Relaxed structures from a DFT study of one Ta atom on free-standing pristine monolayer 1T-ZrS2

They can include metastable forms and reference structures, such as a clean host or a free molecule. Learned potentials proposed many of the starting structures, and made any amorphous part.

A slab (S32TaZr16, net moment 3 μB), relaxed in r2SCAN+rVV10:
49
Lattice="14.7135 0 0 -7.3568 12.7423 0 0 0 17" pbc="T T F"
S 1.349 2.813 6.732
S 11.505 2.812 6.73
S -0.931 5.686 7.099
S -2.792 8.949 7.088
S 0.93 8.948 7.09
S -4.576 12.223 7.056
S -0.93 12.221 7.055
S 2.712 12.222 7.053
Zr -0.929 2.06 7.17
S 4.654 2.754 7.164
S 8.197 2.754 7.162
S 2.837 5.853 7.173
S 10.014 5.854 7.171
S 4.595 8.985 7.25
S 6.426 5.962 7.335
S 8.255 8.987 7.251
S 6.427 12.316 7.296
Zr 2.843 1.565 8.539
Zr 10.011 1.564 8.536
Zr 1.031 4.759 8.469
Zr 11.818 4.762 8.467
Zr -0.93 7.879 8.5
Zr -2.717 11.109 8.467
Zr 0.855 11.108 8.47
Zr 6.427 1.621 8.56
Zr -6.262 11.171 8.606
Zr 4.4 11.172 8.601
Zr 4.624 4.829 8.722
Zr 8.226 4.829 8.724
Zr -4.603 8 8.651
Zr 2.742 7.998 8.653
Zr 6.426 8.12 8.811
S -0.931 3.001 9.467
Ta 13.781 0.451 9.585
S -0.931 10.035 9.927
S 4.639 0.487 9.959
S 8.213 0.488 9.957
S 2.69 3.688 10.016
S 10.163 3.687 10.013
S -2.724 6.784 9.985
S 0.861 6.784 9.986
S 6.426 3.69 10.125
S -4.475 10.082 10.063
S 2.615 10.083 10.062
S 6.425 10.478 10.056
S 4.558 6.953 10.166
S 8.294 6.953 10.166
S 1.337 0.425 10.27
S 11.512 0.424 10.269
